Relaxed crystal structures

Ge2AsTe3 (Immm), relaxed in r2SCAN+rVV10:
{"group": "Immm", "cell": {"a": 4.229, "b": 5.908, "c": 12.291}, "sites": [["Ge", "4i", 0, 0, 0.3326], ["As", "2a", 0, 0, 0], ["Te", "2d", 0.5, 0, 0.5], ["Te", "4j", 0.5, 0, 0.1661]]}

Sc5Ge2Te2 (Cmce), relaxed in r2SCAN+rVV10:
{"group": "Cmce", "cell": {"a": 14.275, "b": 7.404, "c": 7.386}, "sites": [["Sc", "4a", 0, 0, 0], ["Sc", "16g", 0.1236, 0.1603, 0.337], ["Ge", "8f", 0, 0.1399, 0.6379], ["Te", "8d", 0.2055, 0, 0]]}

Ba2Zn5Ge3 (Ibam), relaxed in r2SCAN+rVV10:
{"group": "Ibam", "cell": {"a": 10.682, "b": 12.681, "c": 6.25}, "sites": [["Ba", "8j", 0.2425, 0.3758, 0], ["Zn", "4a", 0, 0, 0.25], ["Zn", "8g", 0, 0.2378, 0.25], ["Zn", "8j", 0.1201, 0.6276, 0], ["Ge", "4b", 0.5, 0, 0.25], ["Ge", "8j", 0.1347, 0.1237, 0]]}

Ba2Zn5Ge3 (P4mm), relaxed in r2SCAN+rVV10:
{"group": "P4mm", "cell": {"a": 4.429, "c": 10.796}, "sites": [["Ba", "1a", 0, 0, 0], ["Ba", "1b", 0.5, 0.5, 0.5091], ["Zn", "2c", 0.5, 0, 0.2548], ["Zn", "2c", 0.5, 0, 0.7541], ["Zn", "1a", 0, 0, 0.3804], ["Ge", "1a", 0, 0, 0.6241], ["Ge", "1b", 0.5, 0.5, 0.8807], ["Ge", "1b", 0.5, 0.5, 0.1253]]}

Hf3Cu2Ge3 (Cmcm), relaxed in r2SCAN+rVV10:
{"group": "Cmcm", "cell": {"a": 3.851, "b": 10.075, "c": 13.351}, "sites": [["Hf", "4c", 0, 0.1359, 0.25], ["Hf", "8f", 0, 0.4354, 0.1163], ["Cu", "8f", 0, 0.2759, 0.6009], ["Ge", "4c", 0, 0.855, 0.25], ["Ge", "8f", 0, 0.1165, 0.0404]]}

Y2Ni4GaGe3 (P-4m2), relaxed in r2SCAN+rVV10:
{"group": "P-4m2", "cell": {"a": 4.013, "c": 9.684}, "sites": [["Y", "2g", 0, 0.5, 0.2493], ["Ni", "1a", 0, 0, 0], ["Ni", "1b", 0.5, 0.5, 0], ["Ni", "2g", 0, 0.5, 0.6314], ["Ga", "1c", 0.5, 0.5, 0.5], ["Ge", "1d", 0, 0, 0.5], ["Ge", "2g", 0, 0.5, 0.8703]]}

Y2Ni4GaGe3 (P4mm), relaxed in r2SCAN+rVV10:
{"group": "P4mm", "cell": {"a": 4.024, "c": 9.756}, "sites": [["Y", "1a", 0, 0, 0], ["Y", "1b", 0.5, 0.5, 0.502], ["Ni", "2c", 0.5, 0, 0.2481], ["Ni", "2c", 0.5, 0, 0.7512], ["Ga", "1a", 0, 0, 0.3716], ["Ge", "1a", 0, 0, 0.6301], ["Ge", "1b", 0.5, 0.5, 0.8719], ["Ge", "1b", 0.5, 0.5, 0.1299]]}

Y2Ga3Ge (Pmm2), relaxed in r2SCAN+rVV10:
{"group": "Pmm2", "cell": {"a": 4.08, "b": 4.156, "c": 7.19}, "sites": [["Y", "1a", 0, 0, 0], ["Y", "1b", 0, 0.5, 0.4947], ["Ga", "1c", 0.5, 0, 0.3353], ["Ga", "1c", 0.5, 0, 0.6671], ["Ga", "1d", 0.5, 0.5, 0.8265], ["Ge", "1d", 0.5, 0.5, 0.1616]]}

Sc5Ge2Sb2 (Cmce), relaxed in r2SCAN+rVV10:
{"group": "Cmce", "cell": {"a": 14.194, "b": 7.423, "c": 7.436}, "sites": [["Sc", "4a", 0, 0, 0], ["Sc", "16g", 0.1252, 0.1618, 0.3378], ["Ge", "8f", 0, 0.1405, 0.639], ["Sb", "8d", 0.2053, 0, 0]]}
